Relaxed structures: Cmce Ba5Sb4(100) on P4mm BaTiO3(100)

1 cell of Ba5Sb4(100) on 5 of BaTiO3(100), with [010] along [02-1]; the film is strained by −0.7% and −2.0% in the plane and +0.9% along its normal. The learned potential PET-MAD placed the film on the substrate, for up to three pairs of terminations. DFT then relaxed up to 6 Å on each side of the interface, with the rest of the substrate held and the rest of the film rigid, and the same atoms of each slab alone.

The interface (55 Ba, 75 O, 24 Sb and 25 Ti atoms), relaxed in r2SCAN+rVV10:
179
Lattice="-7.9523 4.0379 0 -3.9762 -8.0758 0 0 0 60.48" pbc="T T F"
Ba -3.967 -8.055 7.81
O -5.971 -6.108 7.765
Ba -7.943 -4.018 7.81
Ba -3.967 -4.018 7.81
O -9.947 -2.07 7.765
O -5.971 -2.07 7.765
O -1.995 -2.07 7.765
Ba -7.943 0.02 7.81
Ba -3.966 0.02 7.81
O -5.971 1.968 7.765
O -3.985 -6.096 9.675
Ti -5.949 -6.001 9.658
O -9.943 -4.107 9.668
O -5.966 -4.107 9.668
O -7.961 -2.058 9.675
O -3.985 -2.058 9.675
Ti -9.925 -1.964 9.658
Ti -5.949 -1.964 9.658
Ti -1.972 -1.964 9.658
O -9.943 -0.069 9.668
O -5.966 -0.069 9.668
O -1.99 -0.069 9.668
O -7.961 1.98 9.675
O -3.985 1.98 9.675
Ti -5.949 2.074 9.658
Ba -3.973 -8.062 11.715
O -5.966 -6.103 11.705
Ba -7.949 -4.024 11.715
Ba -3.973 -4.024 11.715
O -9.943 -2.065 11.705
O -5.966 -2.065 11.705
O -1.99 -2.065 11.705
Ba -7.949 0.014 11.715
Ba -3.973 0.014 11.715
O -5.966 1.973 11.705
O -3.976 -6.101 13.676
Ti -5.964 -5.989 13.676
O -9.94 -4.123 13.676
O -5.964 -4.123 13.676
O -7.952 -2.064 13.676
O -3.976 -2.063 13.676
Ti -9.94 -1.951 13.676
Ti -5.964 -1.951 13.676
Ti -1.988 -1.951 13.676
O -9.94 -0.085 13.676
O -5.964 -0.085 13.676
O -1.988 -0.085 13.676
O -7.952 1.974 13.676
O -3.976 1.974 13.676
Ti -5.964 2.087 13.676
Ba -3.976 -8.063 15.664
O -5.964 -6.101 15.664
Ba -7.952 -4.025 15.664
Ba -3.976 -4.025 15.664
O -9.94 -2.064 15.664
O -5.964 -2.063 15.664
O -1.988 -2.063 15.664
Ba -7.952 0.013 15.664
Ba -3.976 0.013 15.664
O -5.964 1.974 15.664
O -3.976 -6.101 17.652
Ti -5.964 -5.989 17.652
O -9.94 -4.123 17.652
O -5.964 -4.123 17.652
O -7.952 -2.064 17.652
O -3.976 -2.063 17.652
Ti -9.94 -1.951 17.652
Ti -5.964 -1.951 17.652
Ti -1.988 -1.951 17.652
O -9.94 -0.085 17.652
O -5.964 -0.085 17.652
O -1.988 -0.085 17.652
O -7.952 1.974 17.652
O -3.976 1.974 17.652
Ti -5.964 2.087 17.652
Ba -3.976 -8.063 19.64
O -5.964 -6.101 19.64
Ba -7.952 -4.025 19.64
Ba -3.976 -4.025 19.64
O -9.94 -2.064 19.64
O -5.964 -2.063 19.64
O -1.988 -2.063 19.64
Ba -7.952 0.013 19.64
Ba -3.976 0.013 19.64
O -5.964 1.974 19.64
Ti -6.002 2.028 21.547
O -3.962 -6.057 21.631
Ti -6.008 -5.986 21.584
O -9.974 -4.185 21.645
O -5.959 -4.115 21.613
O -3.984 -2.063 21.638
O -7.923 -2.039 21.617
Ti -5.969 -1.96 21.608
Ti -9.936 -1.907 21.631
O -9.93 -0.054 21.62
O -1.997 -0.058 21.631
O -3.966 1.967 21.639
Ti -2.025 -1.953 21.666
O -5.941 -0.089 21.681
O -7.903 1.934 21.689
Ba -4.039 -7.993 23.46
Ba -8.023 -4.049 23.454
Ba -3.914 -4.042 23.515
O -9.867 -1.987 23.575
O -2.042 -2.049 23.563
O -5.994 -6.041 23.688
O -5.979 -2.15 23.715
Ba -7.906 -0.048 23.714
Ba -3.929 0.007 23.735
O -5.857 1.811 23.884
O -9.781 -3.924 25.442
O -8.184 2.388 25.417
O -3.985 -6.306 25.513
O -6.772 -4.167 25.623
O -3.937 -1.858 25.614
O -9.825 -0.072 25.642
Ti -6.387 2.448 25.561
Ti -5.827 -5.81 25.652
Ti -5.815 -2.511 25.662
Ti -10.17 -2.036 25.727
Ti -2.079 -2.269 25.767
O -2.613 0.863 26.307
O -6.97 -1.482 26.394
O -9.883 -2.242 27.44
O -1.846 -1.831 27.453
Sb -4.692 -4.21 27.87
Sb -6.064 1.676 28.01
Ba -4.337 -7.701 28.25
Ba -7.965 -3.77 28.234
Ba -4.058 -0.895 28.37
Ba -9.048 -0.062 28.543
Sb -2.725 1.045 31.22
Ba -4.447 -4.275 31.251
Sb -9.734 -2.686 31.33
Sb -7.008 -1.756 31.263
Sb -1.876 -1.687 31.347
Ba -6.249 1.8 31.325
Ba -4.312 -7.646 33.873
Ba -7.632 -4.271 33.866
Ba -4.378 -0.888 33.875
Ba -9.008 -0.23 33.867
Sb -4.34 -4.268 34.832
Sb -6.334 1.794 34.817
Sb -8.318 -2.253 36.641
Sb -2.359 -0.231 36.656
Ba -3.656 -6.292 37.605
Ba -8.284 -5.632 37.599
Ba -5.033 -2.247 37.606
Ba -8.355 1.129 37.598
Sb -5.705 -4.738 40.228
Sb -2.987 -3.799 40.229
Ba -8.322 -2.252 40.23
Ba -2.353 -0.231 40.231
Sb -5.904 0.411 40.231
Sb -6.761 3.162 40.229
Ba -3.655 -6.29 42.854
Ba -8.288 -5.627 42.861
Ba -5.032 -2.249 42.855
Ba -8.354 1.131 42.863
Sb -8.316 -2.249 43.82
Sb -2.358 -0.225 43.805
Sb -4.342 -4.272 45.629
Sb -6.335 1.788 45.644
Ba -4.308 -7.651 46.588
Ba -7.632 -4.273 46.593
Ba -4.379 -0.89 46.586
Ba -9.009 -0.228 46.594
Ba -4.345 -4.272 49.155
Sb -9.676 -2.71 49.243
Sb -6.963 -1.787 49.242
Sb -1.914 -1.595 49.245
Sb -2.794 1.132 49.242
Ba -6.331 1.786 49.159
Ba -4.144 -7.558 51.782
Ba -7.598 -4.473 51.763
Ba -4.542 -0.978 51.778
Ba -9.046 -0.022 51.771
Sb -4.347 -4.267 52.687
Sb -6.33 1.791 52.691

The strained slab of Cmce Ba5Sb4(100) alone (30 Ba and 24 Sb atoms), relaxed in r2SCAN+rVV10:
54
Lattice="-7.9523 4.0379 0 -3.9762 -8.0758 0 0 0 38.4" pbc="T T F"
Sb -4.345 -4.231 6.782
Sb -6.333 1.826 6.78
Ba -4.189 -7.535 7.598
Ba -7.613 -4.393 7.617
Ba -4.5 -0.927 7.597
Ba -9.028 -0.033 7.614
Sb -9.676 -2.678 10.187
Sb -6.965 -1.749 10.187
Sb -1.918 -1.558 10.187
Sb -2.796 1.171 10.187
Ba -6.333 1.825 10.249
Ba -4.344 -4.232 10.252
Ba -4.312 -7.611 12.842
Ba -7.632 -4.236 12.835
Ba -4.378 -0.853 12.844
Ba -9.008 -0.195 12.836
Sb -4.34 -4.233 13.801
Sb -6.334 1.829 13.786
Sb -8.318 -2.218 15.61
Sb -2.359 -0.196 15.625
Ba -3.656 -6.257 16.574
Ba -8.284 -5.597 16.569
Ba -5.033 -2.212 16.575
Ba -8.355 1.164 16.567
Sb -5.705 -4.703 19.198
Sb -2.987 -3.764 19.198
Ba -8.322 -2.217 19.199
Ba -2.354 -0.196 19.2
Sb -5.904 0.446 19.2
Sb -6.761 3.197 19.199
Ba -3.656 -6.255 21.823
Ba -8.288 -5.592 21.831
Ba -5.032 -2.214 21.825
Ba -8.355 1.166 21.833
Sb -8.316 -2.214 22.789
Sb -2.358 -0.19 22.774
Sb -4.342 -4.237 24.598
Sb -6.335 1.823 24.614
Ba -4.308 -7.616 25.557
Ba -7.632 -4.238 25.563
Ba -4.379 -0.855 25.555
Ba -9.01 -0.193 25.563
Ba -4.345 -4.237 28.125
Ba -6.332 1.821 28.129
Sb -9.676 -2.675 28.213
Sb -6.964 -1.752 28.211
Sb -1.914 -1.56 28.214
Sb -2.794 1.167 28.211
Ba -7.598 -4.438 30.733
Ba -4.542 -0.943 30.747
Ba -9.046 0.013 30.741
Ba -4.144 -7.523 30.752
Sb -4.347 -4.231 31.657
Sb -6.33 1.826 31.66

The interface (55 Ba, 75 O, 24 Sb and 25 Ti atoms), relaxed in r2SCAN+rVV10:
179
Lattice="-7.9523 4.0379 0 -3.9762 -8.0758 0 0 0 60.48" pbc="T T F"
O -3.88 -6.147 7.157
O -9.894 -4.188 7.179
O -5.917 -4.189 7.179
O -7.856 -2.109 7.157
O -3.88 -2.109 7.157
O -9.893 -0.151 7.179
O -5.917 -0.151 7.179
O -1.941 -0.151 7.179
O -7.856 1.929 7.157
O -3.88 1.929 7.157
Ti -6.04 -5.98 7.289
Ti -10.016 -1.942 7.289
Ti -6.04 -1.942 7.289
Ti -2.064 -1.942 7.289
Ti -6.04 2.096 7.289
Ba -7.971 -4.029 9.09
Ba -3.995 -4.029 9.09
Ba -7.971 0.009 9.09
Ba -3.995 0.009 9.09
Ba -0.019 0.009 9.09
O -5.942 -6.109 9.169
O -9.918 -2.072 9.169
O -5.942 -2.072 9.169
O -1.966 -2.072 9.169
O -5.942 1.966 9.169
O -3.928 -6.114 11.157
Ti -6.033 -5.975 11.175
O -9.921 -4.141 11.159
O -5.945 -4.141 11.159
O -7.904 -2.076 11.157
O -3.928 -2.076 11.157
Ti -10.009 -1.937 11.175
Ti -6.033 -1.937 11.175
Ti -2.057 -1.937 11.175
O -9.921 -0.103 11.159
O -5.945 -0.103 11.159
O -1.969 -0.103 11.159
O -7.904 1.962 11.157
O -3.928 1.962 11.157
Ti -6.033 2.101 11.175
Ba -3.976 -8.063 13.143
O -5.964 -6.101 13.143
Ba -7.952 -4.025 13.143
Ba -3.976 -4.025 13.143
O -9.94 -2.064 13.143
O -5.964 -2.063 13.143
O -1.988 -2.063 13.143
Ba -7.952 0.013 13.143
Ba -3.976 0.013 13.143
O -5.964 1.974 13.143
O -3.976 -6.101 15.131
Ti -5.964 -5.989 15.131
O -9.94 -4.123 15.131
O -5.964 -4.123 15.131
O -7.952 -2.064 15.131
O -3.976 -2.063 15.131
Ti -9.94 -1.951 15.131
Ti -5.964 -1.951 15.131
Ti -1.988 -1.951 15.131
O -9.94 -0.085 15.131
O -5.964 -0.085 15.131
O -1.988 -0.085 15.131
O -7.952 1.974 15.131
O -3.976 1.974 15.131
Ti -5.964 2.087 15.131
Ba -3.976 -8.063 17.119
O -5.964 -6.101 17.119
Ba -7.952 -4.025 17.119
Ba -3.976 -4.025 17.119
O -9.94 -2.064 17.119
O -5.964 -2.063 17.119
O -1.988 -2.063 17.119
Ba -7.952 0.013 17.119
Ba -3.976 0.013 17.119
O -5.964 1.974 17.119
O -3.976 -6.101 19.107
Ti -5.964 -5.989 19.107
O -9.94 -4.123 19.107
O -5.964 -4.123 19.107
O -7.952 -2.064 19.107
O -3.976 -2.063 19.107
Ti -9.94 -1.951 19.107
Ti -5.964 -1.951 19.107
Ti -1.988 -1.951 19.107
O -9.94 -0.085 19.107
O -5.964 -0.085 19.107
O -1.988 -0.085 19.107
O -7.952 1.974 19.107
O -3.976 1.974 19.107
Ti -5.964 2.087 19.107
O -5.962 -6.093 21.082
Ba -11.917 -4.027 21.072
Ba -7.946 -4.028 21.088
Ba -3.979 -4.031 21.074
O -9.935 -2.073 21.093
O -5.977 -2.064 21.082
O -1.987 -2.077 21.054
Ba -7.946 0.003 21.074
Ba -3.975 0.015 21.07
O -5.953 1.978 21.088
O -3.968 -6.105 23.108
Ti -5.935 -6.01 23.143
O -9.941 -4.115 23.143
O -5.951 -4.111 23.139
O -7.957 -2.055 23.138
O -3.989 -2.054 23.074
Ti -9.931 -1.972 23.148
Ti -5.948 -1.956 23.145
Ti -1.977 -1.963 23.092
O -9.944 -0.086 23.1
O -5.96 -0.065 23.108
O -1.981 -0.063 23.077
O -7.944 1.975 23.088
O -3.973 1.971 23.13
Ti -5.944 2.059 23.144
O -2.005 -2.068 24.929
O -5.919 -6.155 25.038
Ba -7.932 -4.033 25.012
Ba -3.954 -4.004 24.992
Ba -7.974 0.036 24.986
Ba -3.932 -0.001 24.977
Ba -7.951 4.006 24.982
O -9.967 -2.04 25.087
O -5.92 -2.024 25.053
O -5.983 1.935 25.061
Sb -1.735 -2.21 28.258
Sb -7.665 -4.255 28.506
Ba -9.6 -1.532 28.992
Ba -6.397 1.927 29.077
Ba -5.828 -6.983 29.166
Ba -5.012 -2.336 29.169
Sb -4.125 -4.895 31.724
Sb -11.215 -3.61 31.713
Sb -7.048 -0.665 31.706
Sb -4.324 0.242 31.738
Ba -1.699 -2.248 31.803
Ba -7.686 -4.242 31.864
Ba -5.717 -6.929 34.393
Ba -4.994 -2.236 34.384
Ba -9.626 -1.573 34.391
Ba -6.37 1.806 34.385
Sb -7.673 -4.247 35.335
Sb -1.702 -2.232 35.35
Sb -3.697 -6.272 37.174
Sb -5.681 -0.218 37.158
Ba -9.693 -4.912 38.116
Ba -5.646 -3.597 38.117
Ba -8.97 -0.219 38.123
Ba -2.396 -0.212 38.124
Ba -3.692 -6.271 40.749
Sb -7.242 -5.63 40.749
Sb -8.1 -2.879 40.747
Sb -3.067 -2.702 40.746
Ba -5.685 -0.217 40.748
Sb -8.301 2.274 40.747
Ba -9.693 -4.91 43.381
Ba -5.65 -3.592 43.379
Ba -8.97 -0.217 43.372
Ba -2.394 -0.213 43.373
Sb -3.697 -6.266 44.323
Sb -5.678 -0.213 44.338
Sb -1.704 -2.236 46.147
Sb -7.674 -4.253 46.162
Ba -5.717 -6.931 47.104
Ba -4.994 -2.237 47.111
Ba -9.622 -1.578 47.106
Ba -6.372 1.807 47.112
Ba -7.67 -4.254 49.677
Ba -1.707 -2.236 49.673
Sb -4.132 -4.909 49.76
Sb -11.205 -3.598 49.763
Sb -7.038 -0.674 49.761
Sb -4.326 0.249 49.76
Ba -5.88 -7.018 52.295
Ba -4.96 -2.437 52.281
Ba -9.458 -1.485 52.3
Ba -6.408 2.013 52.289
Sb -7.668 -4.249 53.208
Sb -1.709 -2.231 53.205
